Relaxed structures from a DFT study of these cases:
- the reaction Y(acac)* + F* + Hacac(g) → Y(acac)2* + HF(g) at a top Y atom (originally bonded to 3 O and 3 F) on fluorinated bixbyite Y2O3(111), with 3.1 F per nm²
- the reaction Y(acac)2* + F* → Y vacancy + YF(acac)2(g) at a top Y atom (originally bonded to 3 O and 3 F) on fluorinated bixbyite Y2O3(111), with 3.1 F per nm²
- the reaction Y* + 3 F* → Y vacancy + YF3(g) at a top Y atom (originally bonded to 3 O and 3 F) on fluorinated bixbyite Y2O3(111), with 3.1 F per nm²
- the reaction Y* + 3 F* + 2 Hacac(g) → Y vacancy + YF(acac)2(g) + 2 HF(g) at a top Y atom (originally bonded to 3 O and 3 F) on fluorinated bixbyite Y2O3(111), with 3.1 F per nm²
- the reaction Y(acac)* + F* + Sn(acac)2(g) → Y(acac)2* + SnF(acac)(g) at a top Y atom (originally bonded to 3 O and 3 F) on fluorinated bixbyite Y2O3(111), with 3.1 F per nm²
- the reaction Y* + 3 F* + 2 Sn(acac)2(g) → Y vacancy + YF(acac)2(g) + 2 SnF(acac)(g) at a top Y atom (originally bonded to 3 O and 3 F) on fluorinated bixbyite Y2O3(111), with 3.1 F per nm²
- a top Y atom (originally bonded to 3 O and 3 F) carrying 1 acac (the surface has 1 F fewer) on fluorinated bixbyite Y2O3(111), with 3.1 F per nm²
- a top Y atom (originally bonded to 3 O and 3 F) carrying 2 acac (the surface has 2 F fewer) on fluorinated bixbyite Y2O3(111), with 3.1 F per nm²

They can include metastable forms and reference structures, such as a clean host or a free molecule. Learned potentials proposed many of the starting structures, and made any amorphous part.

A slab (C10F10H14O70Y48), relaxed in r2SCAN+rVV10 with the first 43 atoms held:
152
Lattice="14.9658 0 0 -7.4829 12.9608 0 0 0 27.5" pbc="T T F"
F 4.047 0.017 6.001
F 12.923 3.493 6
F 5.474 9.456 6.006
F 0.049 6.609 6.212
F -1.782 9.61 6.212
F 1.732 9.696 6.212
O 3.622 6.319 6.573
O -3.82 6.661 6.574
O 0.197 12.935 6.573
O 10.936 0.109 6.799
O 9.258 3.16 6.781
O 2.113 3.43 6.799
O 5.593 3.358 6.781
O 7.597 6.435 6.781
O 9.4 9.412 6.8
Y -1.973 5.538 7.064
Y 3.67 8.479 7.064
Y -1.698 11.896 7.064
Y 3.773 2.04 7.223
Y 7.346 2.067 7.154
Y 11.31 2.242 7.223
Y 9.499 5.325 7.154
Y 5.602 5.561 7.154
Y 7.366 8.671 7.223
Y 0 8.637 7.348
Y 1.765 5.469 7.401
Y -3.626 8.694 7.401
Y 1.86 11.75 7.401
Y 0.272 2.369 7.498
Y -5.563 11.536 7.499
Y 5.291 12.004 7.497
O 1.866 0.789 7.745
O 13.347 1.215 7.743
O 7.237 10.947 7.746
O 5.519 0.789 8.097
O 11.52 4.381 8.097
O -0.263 4.499 8.07
O 5.409 7.783 8.095
O 3.713 10.479 8.072
O -3.451 10.934 8.072
O -1.658 7.551 8.281
O 1.77 7.746 8.28
O -0.112 10.617 8.281
O 7.575 2.317 9.287
O 5.677 5.241 9.296
O 9.18 5.407 9.288
O 11.052 1.941 9.467
O 3.636 2.431 9.479
O 7.761 8.59 9.467
O 2.037 5.154 9.621
O -4.03 8.608 9.62
O 1.991 12.158 9.607
O 0.251 2.136 9.717
O -5.755 11.665 9.719
O 5.499 12.103 9.718
Y 2.102 0.924 10.116
Y 13.116 1.35 10.11
Y 7.231 10.664 10.108
Y 5.626 1.356 10.175
Y 10.997 4.207 10.183
Y 5.825 7.422 10.192
Y 0.019 4.311 10.307
Y 7.481 4.324 10.302
Y -3.761 10.774 10.306
Y 3.73 10.798 10.288
Y 9.141 1.235 10.436
Y 9.339 7.298 10.445
Y 3.962 4.441 10.485
Y 1.865 7.293 10.502
Y -2.097 7.681 10.528
Y 0.228 10.961 10.499
O 1.961 9.528 10.844
O -0.235 6.459 10.906
O -1.755 9.921 10.897
O -3.445 12.949 10.928
O 12.943 3.471 10.989
O 5.481 9.475 11.01
O 7.19 0.077 11.175
O 11.331 6.201 11.173
O 3.928 6.713 11.173
O 7.389 6.309 11.337
O 5.799 3.256 11.355
O 9.267 3.413 11.352
O 7.645 10.993 12.342
O 13.278 0.878 12.376
O 1.625 1.054 12.391
O 9.543 0.876 12.518
O 0.281 4.05 12.54
O 9.469 7.809 12.532
O 3.729 11.143 12.482
O 3.434 4.321 12.596
O -4.067 10.669 12.582
O 1.624 7.513 12.772
O 0.223 10.675 12.829
O -1.836 7.831 12.882
Y 2.168 9.644 13.081
Y -1.923 10.038 13.113
Y -3.754 12.944 13.135
Y -1.746 3.158 13.17
Y -0.175 6.218 13.153
Y 5.615 9.859 13.231
Y 3.624 6.456 13.4
Y -3.739 6.581 13.414
Y 0.124 12.939 13.401
Y 7.518 12.881 13.391
Y 11.3 0.162 13.498
Y 9.374 3.069 13.5
Y 5.51 3.374 13.499
Y 7.631 6.503 13.48
Y 2.011 3.065 13.612
Y 9.132 9.636 13.553
O -2.058 5.191 13.822
O 3.954 1.975 13.885
O 7.385 2.212 13.905
O 9.424 5.253 13.9
O 5.682 5.536 13.906
O 7.216 8.546 13.917
O 3.986 8.599 13.863
O -1.889 12.144 13.875
O 11.362 2.321 14.043
F 1.717 5.455 14.447
F 5.54 11.922 14.394
F 2.012 12.134 14.593
F -4.085 8.593 14.659
O -0.097 1.998 14.805
O -5.302 12.657 14.833
O 7.761 10.983 15.101
H 12.444 1.83 15.912
O 2.3 3.219 15.875
C -0.404 2.029 16.082
C -5.14 12.576 16.107
H 13.304 0.318 16.204
H 3.692 1.241 16.282
H -3.038 12.631 16.29
C 7.908 11.1 16.361
C 13.273 1.378 16.473
C 3.58 0.226 16.672
C 1.65 3.185 16.94
H 6.954 9.276 16.861
C -6.056 11.903 16.921
C 0.362 2.609 17.074
H 5.96 10.7 17.073
C 6.971 10.308 17.218
H 13.083 1.463 17.541
H 3.589 0.211 17.76
H 2.331 4.868 18.024
H -5.92 11.919 17.992
H -0.055 2.582 18.071
H 3.337 3.443 18.216
C 2.302 3.784 18.156
H 7.224 10.345 18.276
H 1.777 3.554 19.081

A slab (C10F10H14O70Y48), relaxed in r2SCAN+rVV10 with the first 43 atoms held:
152
Lattice="14.9658 0 0 -7.4829 12.9608 0 0 0 27.5" pbc="T T F"
F 4.047 0.017 6.001
F 12.923 3.493 6
F 5.474 9.456 6.006
F 0.049 6.609 6.212
F -1.782 9.61 6.212
F 1.732 9.696 6.212
O 3.622 6.319 6.573
O -3.82 6.661 6.574
O 0.197 12.935 6.573
O 10.936 0.109 6.799
O 9.258 3.16 6.781
O 2.113 3.43 6.799
O 5.593 3.358 6.781
O 7.597 6.435 6.781
O 9.4 9.412 6.8
Y -1.973 5.538 7.064
Y 3.67 8.479 7.064
Y -1.698 11.896 7.064
Y 3.773 2.04 7.223
Y 7.346 2.067 7.154
Y 11.31 2.242 7.223
Y 9.499 5.325 7.154
Y 5.602 5.561 7.154
Y 7.366 8.671 7.223
Y 0 8.637 7.348
Y 1.765 5.469 7.401
Y -3.626 8.694 7.401
Y 1.86 11.75 7.401
Y 0.272 2.369 7.498
Y -5.563 11.536 7.499
Y 5.291 12.004 7.497
O 1.866 0.789 7.745
O 13.347 1.215 7.743
O 7.237 10.947 7.746
O 5.519 0.789 8.097
O 11.52 4.381 8.097
O -0.263 4.499 8.07
O 5.409 7.783 8.095
O 3.713 10.479 8.072
O -3.451 10.934 8.072
O -1.658 7.551 8.281
O 1.77 7.746 8.28
O -0.112 10.617 8.281
O 7.577 2.303 9.289
O 5.702 5.238 9.287
O 9.184 5.421 9.296
O 11.042 1.94 9.466
O 3.641 2.415 9.468
O 7.772 8.593 9.479
O 2.053 5.153 9.606
O -4.036 8.615 9.622
O 1.988 12.143 9.619
O 0.251 2.141 9.719
O -5.755 11.671 9.718
O 5.499 12.107 9.718
Y 2.097 0.921 10.111
Y 13.104 1.362 10.108
Y 7.235 10.675 10.116
Y 5.629 1.33 10.184
Y 11 4.2 10.192
Y 5.846 7.408 10.174
Y 0.002 4.326 10.286
Y 7.488 4.317 10.302
Y -3.756 10.783 10.308
Y 3.73 10.828 10.306
Y 9.136 1.22 10.445
Y 3.983 4.424 10.436
Y 1.895 7.279 10.498
Y 9.349 7.305 10.485
Y -2.095 7.694 10.504
Y 0.219 10.933 10.527
O -0.21 6.492 10.845
O 1.987 9.517 10.895
O 5.455 9.466 10.927
O -1.769 9.929 10.907
O 4.021 0.012 10.991
O 12.948 3.471 11.01
O 7.19 0.044 11.174
O 11.335 6.199 11.173
O 3.956 6.691 11.174
O 9.253 3.403 11.337
O 5.806 3.226 11.353
O 7.404 6.308 11.355
O 13.183 0.84 12.343
O 1.607 1.019 12.377
O 7.585 11.023 12.393
O 9.515 0.85 12.532
O 0.303 4.151 12.477
O 3.472 4.256 12.52
O -4.112 10.688 12.541
O 9.509 7.822 12.597
O 3.79 11.145 12.58
O 1.653 7.43 12.824
O -1.783 7.792 12.775
O 0.219 10.632 12.881
Y -0.207 6.25 13.085
Y 2.173 9.603 13.11
Y 5.605 9.738 13.135
Y -1.751 3.161 13.233
Y -2.006 9.998 13.153
Y -3.871 12.888 13.172
Y 14.882 0.007 13.39
Y 3.661 6.383 13.398
Y -3.7 6.589 13.398
Y 0.088 12.905 13.414
Y 1.973 3.088 13.494
Y 9.3 3.098 13.48
Y 5.455 3.305 13.501
Y 7.652 6.5 13.5
Y 11.263 0.227 13.555
Y 9.135 9.682 13.615
O -1.956 12.142 13.825
O 7.322 2.168 13.9
O 11.276 2.434 13.917
O -2.026 5.204 13.862
O 9.438 5.269 13.907
O 5.706 5.457 13.906
O 3.981 8.521 13.875
O 7.217 8.547 13.887
O 3.812 1.957 14.044
F 0.08 2.199 14.395
F -3.616 8.741 14.446
F 1.993 5.161 14.578
F 2.002 12.198 14.66
O 6.113 11.228 14.831
O -5.708 12.037 14.806
O 13.118 0.758 15.103
H 2.827 1.263 15.904
O 9.124 9.35 15.878
C 5.957 11.127 16.105
C -5.538 12.289 16.084
H 1.091 1.272 16.214
H 6.695 9.147 16.275
H 4.958 9.277 16.287
C 13.13 0.567 16.363
C 2.028 0.77 16.474
C 5.872 9.749 16.668
H 12.054 2.326 16.847
C -5.563 9.933 16.946
C 5.827 12.255 16.919
H -1.185 2.434 17.107
C -5.43 11.338 17.08
C 12.917 1.773 17.223
H 2.208 0.893 17.539
H 5.857 9.748 17.756
H -4.421 8.539 18.048
H 5.766 12.127 17.991
H -5.258 11.716 18.078
H 8.81 8.325 18.215
C 9.6 9.075 18.165
H 12.79 1.528 18.276
H -5.331 9.647 19.089

A slab (C10F10H14O70Y48), relaxed in r2SCAN+rVV10 with the first 43 atoms held:
152
Lattice="14.9658 0 0 -7.4829 12.9608 0 0 0 27.5" pbc="T T F"
F 4.047 0.017 6.001
F 12.923 3.493 6
F 5.474 9.456 6.006
F 0.049 6.609 6.212
F -1.782 9.61 6.212
F 1.732 9.696 6.212
O 3.622 6.319 6.573
O -3.82 6.661 6.574
O 0.197 12.935 6.573
O 10.936 0.109 6.799
O 9.258 3.16 6.781
O 2.113 3.43 6.799
O 5.593 3.358 6.781
O 7.597 6.435 6.781
O 9.4 9.412 6.8
Y -1.973 5.538 7.064
Y 3.67 8.479 7.064
Y -1.698 11.896 7.064
Y 3.773 2.04 7.223
Y 7.346 2.067 7.154
Y 11.31 2.242 7.223
Y 9.499 5.325 7.154
Y 5.602 5.561 7.154
Y 7.366 8.671 7.223
Y 0 8.637 7.348
Y 1.765 5.469 7.401
Y -3.626 8.694 7.401
Y 1.86 11.75 7.401
Y 0.272 2.369 7.498
Y -5.563 11.536 7.499
Y 5.291 12.004 7.497
O 1.866 0.789 7.745
O 13.347 1.215 7.743
O 7.237 10.947 7.746
O 5.519 0.789 8.097
O 11.52 4.381 8.097
O -0.263 4.499 8.07
O 5.409 7.783 8.095
O 3.713 10.479 8.072
O -3.451 10.934 8.072
O -1.658 7.551 8.281
O 1.77 7.746 8.28
O -0.112 10.617 8.281
O 7.586 2.298 9.299
O 5.7 5.238 9.295
O 9.176 5.407 9.299
O 11.039 1.933 9.477
O 3.647 2.425 9.464
O 7.768 8.59 9.476
O 2.061 5.161 9.606
O -4.048 8.608 9.616
O 1.984 12.149 9.62
O 0.257 2.138 9.719
O -5.762 11.678 9.719
O 5.507 12.105 9.716
Y 2.111 0.932 10.094
Y 13.103 1.357 10.104
Y 7.234 10.668 10.107
Y 5.635 1.337 10.182
Y 10.989 4.188 10.191
Y 5.842 7.412 10.184
Y 0.026 4.334 10.28
Y 7.485 4.311 10.32
Y -3.762 10.781 10.3
Y 3.722 10.822 10.3
Y 9.134 1.209 10.487
Y 3.979 4.431 10.456
Y 1.898 7.304 10.513
Y 9.344 7.295 10.481
Y -2.103 7.683 10.496
Y 0.207 10.923 10.518
O -0.199 6.496 10.848
O 1.983 9.53 10.897
O -1.793 9.915 10.875
O 4.028 0.016 10.987
O -1.999 3.485 10.962
O 5.47 9.471 10.963
O 7.183 0.044 11.178
O 11.324 6.187 11.169
O 3.953 6.696 11.184
O 5.794 3.228 11.367
O 9.248 3.39 11.361
O 7.401 6.312 11.362
O 13.21 0.842 12.367
O 1.638 1.061 12.361
O 7.595 11.02 12.394
O 0.318 4.15 12.487
O 3.452 4.264 12.548
O -4.122 10.705 12.531
O 3.797 11.167 12.518
O 9.486 0.827 12.6
O 9.505 7.815 12.592
O 1.654 7.462 12.846
O -1.791 7.787 12.756
O 0.147 10.6 12.807
Y -0.198 6.277 13.085
Y 2.165 9.696 13.146
Y -2.013 9.985 13.127
Y -1.736 3.198 13.162
Y 5.593 9.836 13.151
Y -3.848 12.9 13.167
Y -0.011 0.018 13.298
Y 3.657 6.43 13.407
Y -3.703 6.574 13.393
Y 0.072 12.868 13.406
Y 1.967 3.112 13.537
Y 9.32 3.073 13.507
Y 5.457 3.317 13.519
Y 7.643 6.53 13.508
Y 11.272 0.197 13.605
Y 9.163 9.673 13.6
O 11.345 2.442 13.81
O -1.969 12.127 13.842
O 7.312 2.158 13.905
O -2.015 5.223 13.851
O 9.419 5.267 13.906
O 5.702 5.478 13.908
O 3.993 8.577 13.863
O 7.214 8.605 13.888
O 3.805 1.965 14.065
F -0.069 2.078 14.415
F -3.604 8.732 14.42
F 1.928 11.775 14.461
F 1.982 5.174 14.602
O 5.657 11.819 14.761
O -5.75 12.028 14.799
O 11.116 0.653 15.851
H 2.752 1.285 15.892
O 9.245 9.328 15.869
H 7.124 9.922 15.855
C 5.685 11.523 16.044
H 5.475 9.433 16.125
C -5.53 12.281 16.071
H 1.014 1.225 16.229
C 6.227 10.184 16.409
C 1.976 0.762 16.469
C 11.7 0.387 16.92
C -5.362 9.918 16.908
C -5.303 11.329 17.046
C 5.189 12.323 17.055
H 2.17 0.887 17.531
H 6.404 10.096 17.479
H 11.381 2.214 17.941
H -3.973 8.686 17.914
H -5.072 11.709 18.032
C 11.269 1.147 18.145
H 9.319 8.201 18.138
C -4.985 9.064 18.087
H 5.428 12.016 18.064
H 10.207 0.967 18.322
H 11.837 0.882 19.033
H -4.993 9.61 19.028

A slab (C10F10H14O70Y48), relaxed in r2SCAN+rVV10 with the first 43 atoms held:
152
Lattice="14.9658 0 0 -7.4829 12.9608 0 0 0 27.5" pbc="T T F"
F 4.047 0.017 6.001
F 12.923 3.493 6
F 5.474 9.456 6.006
F 0.049 6.609 6.212
F -1.782 9.61 6.212
F 1.732 9.696 6.212
O 3.622 6.319 6.573
O -3.82 6.661 6.574
O 0.197 12.935 6.573
O 10.936 0.109 6.799
O 9.258 3.16 6.781
O 2.113 3.43 6.799
O 5.593 3.358 6.781
O 7.597 6.435 6.781
O 9.4 9.412 6.8
Y -1.973 5.538 7.064
Y 3.67 8.479 7.064
Y -1.698 11.896 7.064
Y 3.773 2.04 7.223
Y 7.346 2.067 7.154
Y 11.31 2.242 7.223
Y 9.499 5.325 7.154
Y 5.602 5.561 7.154
Y 7.366 8.671 7.223
Y 0 8.637 7.348
Y 1.765 5.469 7.401
Y -3.626 8.694 7.401
Y 1.86 11.75 7.401
Y 0.272 2.369 7.498
Y -5.563 11.536 7.499
Y 5.291 12.004 7.497
O 1.866 0.789 7.745
O 13.347 1.215 7.743
O 7.237 10.947 7.746
O 5.519 0.789 8.097
O 11.52 4.381 8.097
O -0.263 4.499 8.07
O 5.409 7.783 8.095
O 3.713 10.479 8.072
O -3.451 10.934 8.072
O -1.658 7.551 8.281
O 1.77 7.746 8.28
O -0.112 10.617 8.281
O 7.586 2.302 9.293
O 5.699 5.234 9.289
O 9.175 5.398 9.287
O 11.05 1.942 9.466
O 3.644 2.412 9.468
O 7.758 8.6 9.46
O 2.038 5.148 9.61
O -4.039 8.635 9.617
O 1.998 12.136 9.619
O 0.25 2.138 9.717
O -5.749 11.677 9.725
O 5.492 12.098 9.721
Y 2.098 0.938 10.129
Y 13.109 1.359 10.122
Y 7.231 10.677 10.107
Y 5.639 1.334 10.187
Y 11.011 4.2 10.193
Y 5.823 7.411 10.18
Y 0 4.306 10.299
Y 7.489 4.315 10.314
Y -3.745 10.806 10.3
Y 3.731 10.797 10.305
Y 3.973 4.42 10.444
Y 9.327 7.298 10.415
Y 9.156 1.221 10.452
Y 1.876 7.251 10.51
Y -2.119 7.708 10.499
Y 0.247 10.942 10.513
O -0.255 6.487 10.872
O 1.972 9.477 10.888
O -1.746 9.943 10.891
O 4.026 0.023 11.014
O 12.95 3.47 11.02
O 5.482 9.468 10.988
O 11.314 6.222 11.138
O 7.21 0.051 11.18
O 3.936 6.694 11.158
O 5.812 3.227 11.346
O 7.383 6.321 11.345
O 9.273 3.402 11.353
O 13.24 0.86 12.342
O 1.608 1.065 12.397
O 7.623 11.01 12.362
O 9.581 0.839 12.53
O 0.338 4.128 12.487
O 3.476 4.266 12.526
O 9.436 7.814 12.5
O -4.051 10.685 12.545
O 3.723 11.116 12.531
O -1.864 7.846 12.837
O 1.622 7.364 12.884
O 0.242 10.644 12.869
Y -0.295 6.242 13.076
Y 2.178 9.567 13.101
Y -1.935 10.059 13.109
Y 5.606 9.826 13.193
Y -3.841 12.936 13.197
Y -1.751 3.164 13.275
Y 3.71 6.383 13.417
Y -3.788 6.601 13.37
Y 0.143 12.925 13.415
Y 7.469 12.947 13.403
Y 9.356 3.077 13.498
Y 5.508 3.332 13.491
Y 7.638 6.559 13.494
Y 9.148 9.675 13.477
Y 11.346 0.169 13.558
Y 2.012 3.157 13.626
O -2.155 5.215 13.747
O 4.011 8.535 13.831
O -1.921 12.168 13.836
O 7.379 2.179 13.896
O 9.385 5.281 13.895
O 5.745 5.494 13.883
O 3.919 1.973 13.991
O 11.318 2.354 14.016
O 7.27 8.648 14.051
F 5.701 11.72 14.41
F -4.015 8.631 14.589
F 2.031 12.217 14.677
F 2.486 5.081 14.833
O -5.861 11.672 14.798
O 13.737 1.344 14.973
O -0.037 3.797 15.033
O 1.465 1.361 15.147
C -5.819 11.653 16.107
C 13.57 1.544 16.225
C 1.857 1.128 16.317
C -0.344 3.781 16.263
H -4.993 9.707 16.398
H 8.211 9.767 16.39
H 11.831 0.412 16.683
H 2.242 3.207 16.732
H 0.989 5.365 16.738
C -5.855 10.295 16.731
H -0.727 5.776 16.812
H 5.843 12.452 16.762
C -1.006 2.71 16.885
C -5.705 12.788 16.879
C 12.88 0.458 16.998
H 3.597 2.106 16.958
C 2.517 2.22 17.101
C 0.01 5.003 17.057
H -5.858 10.339 17.818
H -1.229 2.792 17.94
H -5.544 12.669 17.942
H 12.901 0.635 18.071
H -0.015 4.838 18.133
H 2.305 2.141 18.166

A slab (C10F10H14O70Y48), relaxed in r2SCAN+rVV10 with the first 43 atoms held:
152
Lattice="14.9658 0 0 -7.4829 12.9608 0 0 0 27.5" pbc="T T F"
F 4.047 0.017 6.001
F 12.923 3.493 6
F 5.474 9.456 6.006
F 0.049 6.609 6.212
F -1.782 9.61 6.212
F 1.732 9.696 6.212
O 3.622 6.319 6.573
O -3.82 6.661 6.574
O 0.197 12.935 6.573
O 10.936 0.109 6.799
O 9.258 3.16 6.781
O 2.113 3.43 6.799
O 5.593 3.358 6.781
O 7.597 6.435 6.781
O 9.4 9.412 6.8
Y -1.973 5.538 7.064
Y 3.67 8.479 7.064
Y -1.698 11.896 7.064
Y 3.773 2.04 7.223
Y 7.346 2.067 7.154
Y 11.31 2.242 7.223
Y 9.499 5.325 7.154
Y 5.602 5.561 7.154
Y 7.366 8.671 7.223
Y 0 8.637 7.348
Y 1.765 5.469 7.401
Y -3.626 8.694 7.401
Y 1.86 11.75 7.401
Y 0.272 2.369 7.498
Y -5.563 11.536 7.499
Y 5.291 12.004 7.497
O 1.866 0.789 7.745
O 13.347 1.215 7.743
O 7.237 10.947 7.746
O 5.519 0.789 8.097
O 11.52 4.381 8.097
O -0.263 4.499 8.07
O 5.409 7.783 8.095
O 3.713 10.479 8.072
O -3.451 10.934 8.072
O -1.658 7.551 8.281
O 1.77 7.746 8.28
O -0.112 10.617 8.281
O 7.578 2.327 9.279
O 5.711 5.239 9.278
O 9.159 5.407 9.278
O 11.051 1.947 9.455
O 3.642 2.409 9.463
O 7.748 8.61 9.461
O 2.026 5.128 9.622
O -4.048 8.63 9.617
O 2.018 12.146 9.617
O 0.255 2.149 9.736
O -5.741 11.659 9.739
O 5.486 12.098 9.729
Y 2.113 0.92 10.11
Y 13.103 1.361 10.099
Y 7.228 10.68 10.114
Y 5.636 1.338 10.181
Y 10.98 4.211 10.17
Y 5.824 7.416 10.176
Y 7.484 4.326 10.315
Y -3.713 10.778 10.339
Y 3.712 10.79 10.343
Y 9.143 1.238 10.416
Y 0.008 4.329 10.351
Y 3.993 4.423 10.412
Y 9.311 7.304 10.419
Y 1.887 7.238 10.503
Y -2.153 7.688 10.497
Y 0.26 10.972 10.499
O -0.273 6.493 10.927
O 1.965 9.458 10.908
O -1.696 9.919 10.905
O 12.938 3.502 10.99
O 5.474 9.469 11.009
O -3.445 12.959 11.012
O 7.211 0.102 11.144
O 11.255 6.193 11.143
O 3.966 6.671 11.136
O 5.816 3.233 11.337
O 9.264 3.412 11.342
O 7.369 6.327 11.356
O 13.207 0.875 12.325
O 1.637 1.076 12.366
O 7.581 11.041 12.395
O 9.566 0.88 12.49
O 3.51 4.253 12.491
O 9.387 7.847 12.496
O -4.002 10.628 12.598
O 3.719 11.113 12.607
O 0.252 4.097 12.667
O -2.054 7.831 12.746
O 1.713 7.243 12.759
O 0.335 10.809 12.752
Y -1.831 3.254 13.183
Y -0.342 6.468 13.178
Y 2.038 9.434 13.159
Y 5.551 9.815 13.201
Y -1.716 9.998 13.161
Y -3.781 12.859 13.204
Y -0.003 0.047 13.326
Y 7.629 0.003 13.396
Y 3.695 6.353 13.395
Y 11.126 6.604 13.383
Y 11.265 0.209 13.523
Y 2.079 3.102 13.517
Y 9.324 3.107 13.488
Y 5.517 3.329 13.483
Y 7.608 6.588 13.508
Y 9.153 9.683 13.516
O 7.374 2.21 13.894
O -2.126 5.269 13.858
O 9.332 5.287 13.895
O 5.737 5.488 13.9
O 3.968 8.514 13.862
O -1.87 12.126 13.851
O 3.946 1.932 13.967
O 11.29 2.393 14.024
O 7.241 8.685 14.096
F -0.008 8.625 14.277
F -4.237 8.47 14.714
O -5.763 11.846 14.749
O 5.777 11.791 14.662
F 2.008 12.414 14.742
F 2.352 5.005 14.766
O 13.821 1.529 14.888
O 1.388 1.606 15.208
C 5.507 11.895 15.93
C 13.326 1.404 16.047
C -5.644 11.84 16.053
H 4.21 10.231 16.176
H 12.254 3.181 16.297
H -4.73 9.92 16.328
C 1.836 1.34 16.351
H 5.901 9.867 16.415
H 8.481 9.915 16.392
C 12.984 0.148 16.607
C 5.134 10.623 16.617
H 2.197 3.421 16.731
C -5.595 10.487 16.688
C 1.945 0.012 16.832
C 13.067 2.657 16.814
H -1.02 3.305 16.77
C 2.241 2.467 17.255
H 12.655 0.138 17.637
H 3.252 2.3 17.632
H 4.998 10.745 17.688
H 12.781 2.476 17.848
H -5.561 10.538 17.774
H -5.318 12.836 17.882
H 1.577 2.5 18.124

A molecule (C10FH14O4Y), relaxed in r2SCAN+rVV10:
30
C10FH14O4Y
Y -0.452 0.992 0.815
F -1.119 2.451 2.012
O 1.38 1.647 -0.274
C 1.64 2.01 -1.465
C 3.056 2.428 -1.731
C 0.7 2.043 -2.504
C -0.651 1.701 -2.358
C -1.575 1.804 -3.536
O -1.177 1.303 -1.27
H 3.227 2.704 -2.768
H 3.726 1.612 -1.452
H 3.303 3.271 -1.083
H 1.036 2.369 -3.477
H -2.376 2.505 -3.296
H -2.046 0.834 -3.704
H -1.068 2.128 -4.442
O -1.762 -0.807 0.963
C -1.666 -1.95 1.511
C -2.862 -2.846 1.377
C -0.538 -2.397 2.213
C 0.619 -1.634 2.418
C 1.754 -2.206 3.215
O 0.788 -0.455 1.973
H -2.716 -3.817 1.845
H -3.09 -2.979 0.318
H -3.726 -2.352 1.826
H -0.57 -3.39 2.638
H 2.663 -2.179 2.61
H 1.566 -3.224 3.548
H 1.935 -1.566 4.081
